Relaxed structures from a DFT study of H2 adsorbed on W(110), with half a layer of O in threefold hollows (2×1)

They can include metastable forms and reference structures, such as a clean host or a free molecule. Learned potentials proposed many of the starting structures, and made any amorphous part.

A slab (H2O8W64), relaxed in r2SCAN+rVV10 with the first 32 atoms held:
74
Lattice="10.9511 0 0 -3.6504 10.3248 0 0 0 25" pbc="T T F"
W 0.913 1.291 5
W 3.65 1.291 5
W 6.388 1.291 5
W 9.126 1.291 5
W 0 3.872 5
W 2.738 3.872 5
W 5.476 3.872 5
W 8.213 3.872 5
W -0.913 6.453 5
W 1.825 6.453 5
W 4.563 6.453 5
W 7.301 6.453 5
W -1.825 9.034 5
W 0.913 9.034 5
W 3.65 9.034 5
W 6.388 9.034 5
W 0 0 7.235
W 2.738 0 7.235
W 5.476 0 7.235
W 8.213 0 7.235
W -0.913 2.581 7.235
W 1.825 2.581 7.235
W 4.563 2.581 7.235
W 7.301 2.581 7.235
W -1.825 5.162 7.235
W 0.913 5.162 7.235
W 3.65 5.162 7.235
W 6.388 5.162 7.235
W -2.738 7.744 7.235
W 0 7.744 7.235
W 2.738 7.744 7.235
W 5.476 7.744 7.235
W 0.902 1.299 9.494
W 3.637 1.301 9.463
W 6.376 1.3 9.503
W 9.109 1.302 9.456
W -0.011 3.881 9.489
W 2.724 3.884 9.467
W 5.464 3.88 9.504
W 8.199 3.883 9.456
W -0.926 6.464 9.494
W 1.808 6.465 9.465
W 4.557 6.46 9.503
W 7.283 6.467 9.459
W -1.837 9.046 9.499
W 0.895 9.046 9.461
W 3.642 9.042 9.503
W 6.368 9.049 9.459
W 5.377 0.085 11.672
W 10.853 0.097 11.661
W 1.812 2.555 11.709
W 7.312 2.561 11.71
W 4.465 2.662 11.691
W 9.944 2.684 11.653
W 0.878 5.147 11.699
W 6.396 5.144 11.709
W 3.541 5.258 11.696
W 9.024 5.257 11.661
W -0.008 7.739 11.709
W 5.483 7.718 11.713
W 2.628 7.842 11.672
W 8.107 7.831 11.669
W -0.901 10.309 11.72
W 4.573 10.298 11.716
H 3.297 3.547 12.842
O 1.328 0.888 12.869
O 6.805 0.907 12.858
O 0.427 3.478 12.872
O 5.944 3.486 12.867
O -0.499 6.09 12.862
H 2.376 6.12 12.853
O 5.048 6.078 12.88
O -1.423 8.661 12.858
O 4.084 8.66 12.865

A slab (H2O8W64), relaxed in r2SCAN+rVV10 with the first 32 atoms held:
74
Lattice="10.9511 0 0 -3.6504 10.3248 0 0 0 25" pbc="T T F"
W 0.913 1.291 5
W 3.65 1.291 5
W 6.388 1.291 5
W 9.126 1.291 5
W 0 3.872 5
W 2.738 3.872 5
W 5.476 3.872 5
W 8.213 3.872 5
W -0.913 6.453 5
W 1.825 6.453 5
W 4.563 6.453 5
W 7.301 6.453 5
W -1.825 9.034 5
W 0.913 9.034 5
W 3.65 9.034 5
W 6.388 9.034 5
W 0 0 7.235
W 2.738 0 7.235
W 5.476 0 7.235
W 8.213 0 7.235
W -0.913 2.581 7.235
W 1.825 2.581 7.235
W 4.563 2.581 7.235
W 7.301 2.581 7.235
W -1.825 5.162 7.235
W 0.913 5.162 7.235
W 3.65 5.162 7.235
W 6.388 5.162 7.235
W -2.738 7.744 7.235
W 0 7.744 7.235
W 2.738 7.744 7.235
W 5.476 7.744 7.235
W 0.903 1.3 9.499
W 3.632 1.302 9.46
W 6.379 1.3 9.5
W 9.108 1.302 9.462
W -0.01 3.881 9.499
W 2.72 3.883 9.461
W 5.466 3.882 9.499
W 8.195 3.883 9.461
W -0.922 6.463 9.499
W 1.807 6.464 9.46
W 4.553 6.462 9.5
W 7.283 6.464 9.461
W -1.835 9.044 9.499
W 0.894 9.046 9.461
W 3.641 9.044 9.499
W 6.37 9.046 9.461
W 5.377 0.083 11.663
W 10.853 0.083 11.664
W 1.841 2.557 11.715
W 7.316 2.557 11.718
W 4.465 2.664 11.662
W 9.94 2.665 11.664
W 0.927 5.138 11.715
W 6.404 5.138 11.717
W 3.551 5.245 11.664
W 9.027 5.246 11.663
W 0.016 7.719 11.717
W 5.491 7.72 11.717
W 2.639 7.827 11.662
W 8.115 7.827 11.663
W -0.897 10.3 11.717
W 4.579 10.301 11.717
O 1.335 0.909 12.855
O 6.809 0.908 12.856
O 0.426 3.491 12.857
O 5.896 3.489 12.857
O -0.491 6.07 12.856
O 4.985 6.072 12.856
O -1.404 8.652 12.856
O 4.072 8.652 12.856
H 2.698 4.55 15.102
H 3.375 4.859 15.076

A slab (H2O8W64), relaxed in r2SCAN+rVV10 with the first 32 atoms held:
74
Lattice="10.9511 0 0 -3.6504 10.3248 0 0 0 25" pbc="T T F"
W 0.913 1.291 5
W 3.65 1.291 5
W 6.388 1.291 5
W 9.126 1.291 5
W 0 3.872 5
W 2.738 3.872 5
W 5.476 3.872 5
W 8.213 3.872 5
W -0.913 6.453 5
W 1.825 6.453 5
W 4.563 6.453 5
W 7.301 6.453 5
W -1.825 9.034 5
W 0.913 9.034 5
W 3.65 9.034 5
W 6.388 9.034 5
W 0 0 7.235
W 2.738 0 7.235
W 5.476 0 7.235
W 8.213 0 7.235
W -0.913 2.581 7.235
W 1.825 2.581 7.235
W 4.563 2.581 7.235
W 7.301 2.581 7.235
W -1.825 5.162 7.235
W 0.913 5.162 7.235
W 3.65 5.162 7.235
W 6.388 5.162 7.235
W -2.738 7.744 7.235
W 0 7.744 7.235
W 2.738 7.744 7.235
W 5.476 7.744 7.235
W 0.903 1.3 9.499
W 3.632 1.302 9.461
W 6.379 1.3 9.499
W 9.108 1.302 9.461
W -0.009 3.881 9.499
W 2.72 3.883 9.461
W 5.467 3.882 9.499
W 8.196 3.883 9.46
W -0.922 6.463 9.499
W 1.807 6.464 9.461
W 4.553 6.463 9.499
W 7.283 6.464 9.46
W -1.834 9.044 9.499
W 0.895 9.045 9.461
W 3.641 9.044 9.499
W 6.37 9.046 9.461
W 5.377 0.084 11.663
W 10.853 0.084 11.663
W 1.841 2.557 11.717
W 7.316 2.557 11.715
W 4.464 2.664 11.663
W 9.94 2.664 11.663
W 0.928 5.138 11.717
W 6.404 5.139 11.716
W 3.552 5.246 11.663
W 9.028 5.247 11.661
W 0.016 7.719 11.717
W 5.491 7.719 11.717
W 2.639 7.827 11.663
W 8.115 7.828 11.661
W -0.897 10.3 11.717
W 4.579 10.3 11.717
O 1.334 0.908 12.856
O 6.81 0.909 12.856
O 0.421 3.489 12.856
O 5.898 3.489 12.856
O -0.492 6.07 12.856
O 4.985 6.07 12.856
O -1.404 8.651 12.856
O 4.072 8.651 12.855
H 7.035 5.088 15.075
H 7.678 5.453 15.156

A slab (H2O8W64), relaxed in r2SCAN+rVV10 with the first 32 atoms held:
74
Lattice="10.9511 0 0 -3.6504 10.3248 0 0 0 25" pbc="T T F"
W 0.913 1.291 5
W 3.65 1.291 5
W 6.388 1.291 5
W 9.126 1.291 5
W 0 3.872 5
W 2.738 3.872 5
W 5.476 3.872 5
W 8.213 3.872 5
W -0.913 6.453 5
W 1.825 6.453 5
W 4.563 6.453 5
W 7.301 6.453 5
W -1.825 9.034 5
W 0.913 9.034 5
W 3.65 9.034 5
W 6.388 9.034 5
W 0 0 7.235
W 2.738 0 7.235
W 5.476 0 7.235
W 8.213 0 7.235
W -0.913 2.581 7.235
W 1.825 2.581 7.235
W 4.563 2.581 7.235
W 7.301 2.581 7.235
W -1.825 5.162 7.235
W 0.913 5.162 7.235
W 3.65 5.162 7.235
W 6.388 5.162 7.235
W -2.738 7.744 7.235
W 0 7.744 7.235
W 2.738 7.744 7.235
W 5.476 7.744 7.235
W 0.901 1.3 9.503
W 3.634 1.302 9.456
W 6.378 1.299 9.494
W 9.113 1.301 9.463
W -0.012 3.88 9.504
W 2.723 3.883 9.456
W 5.464 3.881 9.489
W 8.2 3.884 9.466
W -0.919 6.459 9.502
W 1.807 6.467 9.459
W 4.55 6.465 9.494
W 7.284 6.465 9.465
W -1.834 9.042 9.503
W 0.893 9.049 9.459
W 3.638 9.046 9.499
W 6.37 9.046 9.461
W 5.377 0.098 11.661
W 10.852 0.085 11.672
W 1.836 2.561 11.709
W 7.287 2.556 11.71
W 4.469 2.684 11.652
W 9.941 2.662 11.69
W 0.92 5.144 11.708
W 6.353 5.146 11.699
W 3.549 5.257 11.661
W 9.016 5.258 11.696
W 0.007 7.718 11.713
W 5.467 7.74 11.709
W 2.632 7.832 11.669
W 8.103 7.842 11.673
W -0.903 10.298 11.716
W 4.574 10.31 11.72
H 8.771 3.547 12.84
H 7.852 6.123 12.85
O 1.329 0.907 12.858
O 6.803 0.888 12.869
O 0.467 3.486 12.866
O 5.902 3.478 12.872
O -0.427 6.078 12.88
O 4.975 6.09 12.862
O -1.391 8.66 12.866
O 4.053 8.661 12.858

A slab (H2O8W64), relaxed in r2SCAN+rVV10 with the first 32 atoms held:
74
Lattice="10.9511 0 0 -3.6504 10.3248 0 0 0 25" pbc="T T F"
W 0.913 1.291 5
W 3.65 1.291 5
W 6.388 1.291 5
W 9.126 1.291 5
W 0 3.872 5
W 2.738 3.872 5
W 5.476 3.872 5
W 8.213 3.872 5
W -0.913 6.453 5
W 1.825 6.453 5
W 4.563 6.453 5
W 7.301 6.453 5
W -1.825 9.034 5
W 0.913 9.034 5
W 3.65 9.034 5
W 6.388 9.034 5
W 0 0 7.235
W 2.738 0 7.235
W 5.476 0 7.235
W 8.213 0 7.235
W -0.913 2.581 7.235
W 1.825 2.581 7.235
W 4.563 2.581 7.235
W 7.301 2.581 7.235
W -1.825 5.162 7.235
W 0.913 5.162 7.235
W 3.65 5.162 7.235
W 6.388 5.162 7.235
W -2.738 7.744 7.235
W 0 7.744 7.235
W 2.738 7.744 7.235
W 5.476 7.744 7.235
W 0.903 1.3 9.499
W 3.632 1.302 9.462
W 6.379 1.3 9.5
W 9.108 1.301 9.461
W -0.009 3.881 9.499
W 2.72 3.883 9.461
W 5.466 3.881 9.499
W 8.195 3.883 9.46
W -0.922 6.462 9.5
W 1.807 6.464 9.461
W 4.553 6.463 9.499
W 7.283 6.464 9.46
W -1.835 9.044 9.499
W 0.894 9.045 9.461
W 3.641 9.044 9.499
W 6.37 9.045 9.461
W 5.377 0.083 11.664
W 10.853 0.083 11.663
W 1.841 2.557 11.718
W 7.317 2.557 11.715
W 4.465 2.665 11.664
W 9.94 2.665 11.662
W 0.928 5.138 11.717
W 6.403 5.138 11.715
W 3.551 5.246 11.663
W 9.027 5.245 11.663
W 0.016 7.719 11.718
W 5.491 7.719 11.717
W 2.639 7.827 11.663
W 8.115 7.827 11.663
W -0.897 10.3 11.717
W 4.579 10.3 11.717
O 1.334 0.908 12.856
O 6.81 0.908 12.856
O 0.42 3.489 12.857
O 5.901 3.49 12.857
O -0.492 6.07 12.856
O 4.985 6.07 12.856
O -1.404 8.651 12.856
O 4.072 8.651 12.856
H 7.628 4.171 15.092
H 8.317 4.397 15.258

A slab (H2O8W64), relaxed in r2SCAN+rVV10 with the first 32 atoms held:
74
Lattice="10.9511 0 0 -3.6504 10.3248 0 0 0 25" pbc="T T F"
W 0.913 1.291 5
W 3.65 1.291 5
W 6.388 1.291 5
W 9.126 1.291 5
W 0 3.872 5
W 2.738 3.872 5
W 5.476 3.872 5
W 8.213 3.872 5
W -0.913 6.453 5
W 1.825 6.453 5
W 4.563 6.453 5
W 7.301 6.453 5
W -1.825 9.034 5
W 0.913 9.034 5
W 3.65 9.034 5
W 6.388 9.034 5
W 0 0 7.235
W 2.738 0 7.235
W 5.476 0 7.235
W 8.213 0 7.235
W -0.913 2.581 7.235
W 1.825 2.581 7.235
W 4.563 2.581 7.235
W 7.301 2.581 7.235
W -1.825 5.162 7.235
W 0.913 5.162 7.235
W 3.65 5.162 7.235
W 6.388 5.162 7.235
W -2.738 7.744 7.235
W 0 7.744 7.235
W 2.738 7.744 7.235
W 5.476 7.744 7.235
W 0.903 1.3 9.499
W 3.632 1.302 9.461
W 6.379 1.3 9.499
W 9.108 1.302 9.461
W -0.009 3.881 9.5
W 2.72 3.883 9.461
W 5.467 3.882 9.5
W 8.195 3.883 9.46
W -0.922 6.463 9.499
W 1.807 6.464 9.461
W 4.554 6.463 9.499
W 7.283 6.464 9.46
W -1.835 9.044 9.499
W 0.895 9.045 9.461
W 3.641 9.044 9.499
W 6.37 9.046 9.461
W 5.378 0.083 11.663
W 10.853 0.084 11.663
W 1.841 2.557 11.717
W 7.316 2.557 11.716
W 4.464 2.664 11.664
W 9.941 2.664 11.663
W 0.929 5.138 11.717
W 6.404 5.139 11.717
W 3.552 5.246 11.664
W 9.028 5.246 11.661
W 0.015 7.719 11.717
W 5.491 7.719 11.716
W 2.639 7.827 11.663
W 8.115 7.828 11.662
W -0.897 10.301 11.717
W 4.579 10.3 11.717
O 1.334 0.908 12.856
O 6.81 0.908 12.856
O 0.421 3.489 12.856
O 5.897 3.489 12.855
O -0.492 6.07 12.856
O 4.985 6.071 12.857
O -1.404 8.651 12.856
O 4.072 8.651 12.856
H 6.735 5.58 15.046
H 7.449 5.648 15.243

A slab (H2O8W64), relaxed in r2SCAN+rVV10 with the first 32 atoms held:
74
Lattice="10.9511 0 0 -3.6504 10.3248 0 0 0 25" pbc="T T F"
W 0.913 1.291 5
W 3.65 1.291 5
W 6.388 1.291 5
W 9.126 1.291 5
W 0 3.872 5
W 2.738 3.872 5
W 5.476 3.872 5
W 8.213 3.872 5
W -0.913 6.453 5
W 1.825 6.453 5
W 4.563 6.453 5
W 7.301 6.453 5
W -1.825 9.034 5
W 0.913 9.034 5
W 3.65 9.034 5
W 6.388 9.034 5
W 0 0 7.235
W 2.738 0 7.235
W 5.476 0 7.235
W 8.213 0 7.235
W -0.913 2.581 7.235
W 1.825 2.581 7.235
W 4.563 2.581 7.235
W 7.301 2.581 7.235
W -1.825 5.162 7.235
W 0.913 5.162 7.235
W 3.65 5.162 7.235
W 6.388 5.162 7.235
W -2.738 7.744 7.235
W 0 7.744 7.235
W 2.738 7.744 7.235
W 5.476 7.744 7.235
W 0.903 1.3 9.499
W 3.632 1.302 9.46
W 6.378 1.3 9.5
W 9.108 1.302 9.461
W -0.01 3.881 9.499
W 2.72 3.883 9.461
W 5.466 3.882 9.499
W 8.195 3.883 9.461
W -0.922 6.463 9.499
W 1.807 6.464 9.46
W 4.554 6.463 9.499
W 7.283 6.465 9.461
W -1.835 9.044 9.499
W 0.895 9.046 9.461
W 3.641 9.044 9.499
W 6.37 9.045 9.461
W 5.376 0.083 11.664
W 10.852 0.083 11.663
W 1.841 2.557 11.717
W 7.317 2.557 11.717
W 4.465 2.665 11.662
W 9.94 2.665 11.663
W 0.928 5.138 11.717
W 6.404 5.138 11.717
W 3.552 5.246 11.663
W 9.028 5.246 11.663
W 0.016 7.719 11.715
W 5.491 7.72 11.717
W 2.639 7.827 11.662
W 8.115 7.828 11.664
W -0.898 10.301 11.715
W 4.578 10.3 11.717
O 1.334 0.908 12.856
O 6.811 0.909 12.856
O 0.421 3.489 12.856
O 5.897 3.489 12.856
O -0.491 6.071 12.855
O 4.984 6.071 12.856
O -1.4 8.653 12.857
O 4.07 8.652 12.856
H 0.895 9.751 15.121
H 1.578 10.042 15.068

A slab (H2O8W64), relaxed in r2SCAN+rVV10 with the first 32 atoms held:
74
Lattice="10.9511 0 0 -3.6504 10.3248 0 0 0 25" pbc="T T F"
W 0.913 1.291 5
W 3.65 1.291 5
W 6.388 1.291 5
W 9.126 1.291 5
W 0 3.872 5
W 2.738 3.872 5
W 5.476 3.872 5
W 8.213 3.872 5
W -0.913 6.453 5
W 1.825 6.453 5
W 4.563 6.453 5
W 7.301 6.453 5
W -1.825 9.034 5
W 0.913 9.034 5
W 3.65 9.034 5
W 6.388 9.034 5
W 0 0 7.235
W 2.738 0 7.235
W 5.476 0 7.235
W 8.213 0 7.235
W -0.913 2.581 7.235
W 1.825 2.581 7.235
W 4.563 2.581 7.235
W 7.301 2.581 7.235
W -1.825 5.162 7.235
W 0.913 5.162 7.235
W 3.65 5.162 7.235
W 6.388 5.162 7.235
W -2.738 7.744 7.235
W 0 7.744 7.235
W 2.738 7.744 7.235
W 5.476 7.744 7.235
W 0.903 1.3 9.499
W 3.632 1.302 9.462
W 6.379 1.3 9.499
W 9.108 1.302 9.461
W -0.009 3.882 9.499
W 2.72 3.883 9.461
W 5.466 3.881 9.499
W 8.195 3.883 9.461
W -0.923 6.462 9.5
W 1.807 6.464 9.461
W 4.553 6.463 9.499
W 7.283 6.465 9.46
W -1.835 9.044 9.499
W 0.894 9.046 9.461
W 3.641 9.044 9.499
W 6.37 9.046 9.461
W 5.377 0.084 11.664
W 10.853 0.084 11.663
W 1.841 2.557 11.718
W 7.317 2.557 11.715
W 4.465 2.665 11.664
W 9.94 2.664 11.662
W 0.928 5.138 11.717
W 6.402 5.138 11.714
W 3.551 5.246 11.663
W 9.026 5.245 11.664
W 0.016 7.719 11.717
W 5.491 7.719 11.717
W 2.639 7.827 11.663
W 8.115 7.828 11.662
W -0.897 10.301 11.717
W 4.579 10.3 11.717
O 1.334 0.908 12.856
O 6.81 0.909 12.855
O 0.42 3.49 12.856
O 5.902 3.491 12.857
O -0.49 6.072 12.856
O 4.985 6.07 12.855
O -1.404 8.652 12.856
O 4.072 8.652 12.856
H 8.041 4.636 15.067
H 8.704 4.973 15.096

A slab (H2O8W64), relaxed in rev-vdW-DF2 with the first 32 atoms held:
74
Lattice="10.9873 0 0 -3.6624 10.3589 0 0 0 25.0825" pbc="T T F"
W 0.916 1.295 5.017
W 3.662 1.295 5.017
W 6.409 1.295 5.017
W 9.156 1.295 5.017
W 0 3.885 5.017
W 2.747 3.885 5.017
W 5.494 3.885 5.017
W 8.24 3.885 5.017
W -0.916 6.474 5.017
W 1.831 6.474 5.017
W 4.578 6.474 5.017
W 7.325 6.474 5.017
W -1.831 9.064 5.017
W 0.916 9.064 5.017
W 3.662 9.064 5.017
W 6.409 9.064 5.017
W 0 0 7.259
W 2.747 0 7.259
W 5.494 0 7.259
W 8.24 0 7.259
W -0.916 2.59 7.259
W 1.831 2.59 7.259
W 4.578 2.59 7.259
W 7.325 2.59 7.259
W -1.831 5.179 7.259
W 0.916 5.179 7.259
W 3.662 5.179 7.259
W 6.409 5.179 7.259
W -2.747 7.77 7.259
W 0 7.77 7.259
W 2.747 7.77 7.259
W 5.494 7.77 7.259
W 0.905 1.305 9.528
W 3.643 1.308 9.489
W 6.399 1.305 9.529
W 9.137 1.308 9.49
W -0.011 3.894 9.528
W 2.728 3.897 9.489
W 5.483 3.894 9.528
W 8.221 3.897 9.49
W -0.926 6.484 9.528
W 1.812 6.487 9.489
W 4.567 6.484 9.529
W 7.306 6.487 9.489
W -1.842 9.074 9.528
W 0.896 9.077 9.489
W 3.652 9.074 9.528
W 6.39 9.077 9.489
W 5.39 0.091 11.7
W 10.883 0.09 11.701
W 1.841 2.571 11.747
W 7.334 2.571 11.749
W 4.474 2.68 11.7
W 9.968 2.68 11.701
W 0.924 5.16 11.746
W 6.419 5.16 11.748
W 3.558 5.27 11.699
W 9.052 5.27 11.7
W 0.01 7.75 11.748
W 5.503 7.75 11.748
W 2.643 7.86 11.7
W 8.136 7.86 11.7
W -0.906 10.34 11.748
W 4.587 10.34 11.749
O 1.341 0.917 12.9
O 6.834 0.916 12.9
O 0.427 3.507 12.9
O 5.917 3.506 12.9
O -0.49 6.095 12.9
O 5.003 6.095 12.9
O -1.407 8.685 12.9
O 4.087 8.685 12.9
H 2.599 4.647 15.338
H 3.282 4.96 15.303

A slab (H2O8W64), relaxed in vdW-DF2 with the first 32 atoms held:
74
Lattice="11.2424 0 0 -3.7475 10.5994 0 0 0 25.665" pbc="T T F"
W 0.937 1.325 5.133
W 3.747 1.325 5.133
W 6.558 1.325 5.133
W 9.369 1.325 5.133
W 0 3.975 5.133
W 2.811 3.975 5.133
W 5.622 3.975 5.133
W 8.431 3.975 5.133
W -0.937 6.625 5.133
W 1.873 6.625 5.133
W 4.684 6.625 5.133
W 7.495 6.625 5.133
W -1.874 9.274 5.133
W 0.937 9.274 5.133
W 3.747 9.274 5.133
W 6.558 9.274 5.133
W 0 0 7.428
W 2.811 0 7.428
W 5.622 0 7.428
W 8.431 0 7.428
W -0.937 2.65 7.428
W 1.873 2.65 7.428
W 4.684 2.65 7.428
W 7.495 2.65 7.428
W -1.874 5.299 7.428
W 0.937 5.299 7.428
W 3.747 5.299 7.428
W 6.558 5.299 7.428
W -2.811 7.95 7.428
W 0 7.95 7.428
W 2.811 7.95 7.428
W 5.622 7.95 7.428
W 3.728 1.338 9.711
W 9.349 1.338 9.712
W 2.791 3.988 9.711
W 8.412 3.988 9.712
W 1.854 6.638 9.711
W 7.476 6.638 9.711
W 0.917 9.288 9.711
W 6.539 9.288 9.711
W 0.928 1.335 9.753
W 6.55 1.335 9.754
W -0.009 3.985 9.753
W 5.613 3.985 9.753
W -0.945 6.635 9.753
W 4.676 6.634 9.754
W -1.882 9.284 9.753
W 3.739 9.285 9.753
W 5.506 0.091 11.974
W 11.127 0.091 11.975
W 1.903 2.619 12.025
W 7.524 2.62 12.027
W 4.569 2.741 11.973
W 10.19 2.742 11.975
W 0.965 5.27 12.024
W 6.587 5.269 12.027
W 3.631 5.391 11.973
W 9.253 5.391 11.975
W 0.029 7.919 12.026
W 5.65 7.919 12.027
W 2.695 8.041 11.974
W 8.316 8.041 11.974
W -0.908 10.569 12.026
W 4.713 10.569 12.027
O 1.376 0.924 13.179
O 6.997 0.924 13.179
O 0.442 3.575 13.18
O 6.058 3.574 13.18
O -0.498 6.223 13.179
O 5.122 6.223 13.18
O -1.435 8.874 13.179
O 4.186 8.873 13.179
H 2.713 4.662 15.65
H 3.385 4.96 15.596

A slab (H2O8W64), relaxed in rev-vdW-DF2 with the first 32 atoms held:
74
Lattice="10.9873 0 0 -3.6624 10.3589 0 0 0 25.0825" pbc="T T F"
W 0.916 1.295 5.017
W 3.662 1.295 5.017
W 6.409 1.295 5.017
W 9.156 1.295 5.017
W 0 3.885 5.017
W 2.747 3.885 5.017
W 5.494 3.885 5.017
W 8.24 3.885 5.017
W -0.916 6.474 5.017
W 1.831 6.474 5.017
W 4.578 6.474 5.017
W 7.325 6.474 5.017
W -1.831 9.064 5.017
W 0.916 9.064 5.017
W 3.662 9.064 5.017
W 6.409 9.064 5.017
W 0 0 7.259
W 2.747 0 7.259
W 5.494 0 7.259
W 8.24 0 7.259
W -0.916 2.59 7.259
W 1.831 2.59 7.259
W 4.578 2.59 7.259
W 7.325 2.59 7.259
W -1.831 5.179 7.259
W 0.916 5.179 7.259
W 3.662 5.179 7.259
W 6.409 5.179 7.259
W -2.747 7.77 7.259
W 0 7.77 7.259
W 2.747 7.77 7.259
W 5.494 7.77 7.259
W 0.902 1.304 9.534
W 3.645 1.307 9.485
W 6.399 1.302 9.523
W 9.142 1.305 9.492
W -0.013 3.893 9.534
W 2.731 3.897 9.486
W 5.483 3.893 9.518
W 8.227 3.897 9.495
W -0.921 6.481 9.53
W 1.813 6.489 9.488
W 4.566 6.484 9.524
W 7.308 6.488 9.494
W -1.84 9.071 9.532
W 0.896 9.081 9.487
W 3.65 9.074 9.529
W 6.391 9.077 9.49
W 5.391 0.103 11.697
W 10.884 0.091 11.711
W 1.839 2.572 11.742
W 7.306 2.567 11.743
W 4.478 2.698 11.69
W 9.974 2.673 11.726
W 0.919 5.163 11.742
W 6.371 5.165 11.734
W 3.555 5.279 11.698
W 9.046 5.28 11.731
W 0.001 7.745 11.744
W 5.482 7.767 11.742
W 2.637 7.862 11.705
W 8.127 7.875 11.709
W -0.91 10.336 11.747
W 4.585 10.346 11.753
O 1.339 0.912 12.903
O 6.829 0.894 12.913
O 0.471 3.499 12.912
O 5.92 3.491 12.918
H 8.798 3.562 12.879
O -0.428 6.101 12.924
O 4.993 6.111 12.907
H 7.868 6.136 12.889
O -1.391 8.691 12.909
O 4.07 8.691 12.902

A slab (H2O8W64), relaxed in vdW-DF2 with the first 32 atoms held:
74
Lattice="11.2424 0 0 -3.7475 10.5994 0 0 0 25.665" pbc="T T F"
W 0.937 1.325 5.133
W 3.747 1.325 5.133
W 6.558 1.325 5.133
W 9.369 1.325 5.133
W 0 3.975 5.133
W 2.811 3.975 5.133
W 5.622 3.975 5.133
W 8.431 3.975 5.133
W -0.937 6.625 5.133
W 1.873 6.625 5.133
W 4.684 6.625 5.133
W 7.495 6.625 5.133
W -1.874 9.274 5.133
W 0.937 9.274 5.133
W 3.747 9.274 5.133
W 6.558 9.274 5.133
W 0 0 7.428
W 2.811 0 7.428
W 5.622 0 7.428
W 8.431 0 7.428
W -0.937 2.65 7.428
W 1.873 2.65 7.428
W 4.684 2.65 7.428
W 7.495 2.65 7.428
W -1.874 5.299 7.428
W 0.937 5.299 7.428
W 3.747 5.299 7.428
W 6.558 5.299 7.428
W -2.811 7.95 7.428
W 0 7.95 7.428
W 2.811 7.95 7.428
W 5.622 7.95 7.428
W 3.732 1.342 9.703
W 9.357 1.335 9.716
W 2.794 3.987 9.704
W 5.615 3.988 9.743
W 8.421 3.988 9.716
W 1.854 6.64 9.706
W 4.673 6.638 9.744
W 7.481 6.642 9.716
W 0.917 9.295 9.706
W 6.542 9.287 9.715
W 0.922 1.337 9.761
W 6.553 1.334 9.751
W -0.017 3.986 9.766
W -0.942 6.636 9.761
W -1.879 9.289 9.759
W 3.738 9.286 9.753
W 5.504 0.098 11.969
W 11.13 0.094 11.988
W 1.9 2.622 12.016
W 7.484 2.606 12.003
W 4.56 2.747 11.962
W 10.19 2.756 12.015
W 0.965 5.278 12.016
W 6.521 5.259 11.986
W 3.621 5.395 11.967
W 9.239 5.41 12.027
W 0.022 7.923 12.02
W 5.629 7.932 12.016
W 2.689 8.043 11.974
W 8.303 8.043 12
W -0.916 10.567 12.023
W 4.714 10.575 12.031
O 1.363 0.92 13.182
O 6.985 0.903 13.185
O 0.509 3.57 13.193
O 6.062 3.558 13.181
H 9.181 3.797 13.219
O -0.39 6.246 13.206
O 5.119 6.229 13.174
H 8.289 6.468 13.239
O -1.409 8.898 13.19
O 4.166 8.875 13.177
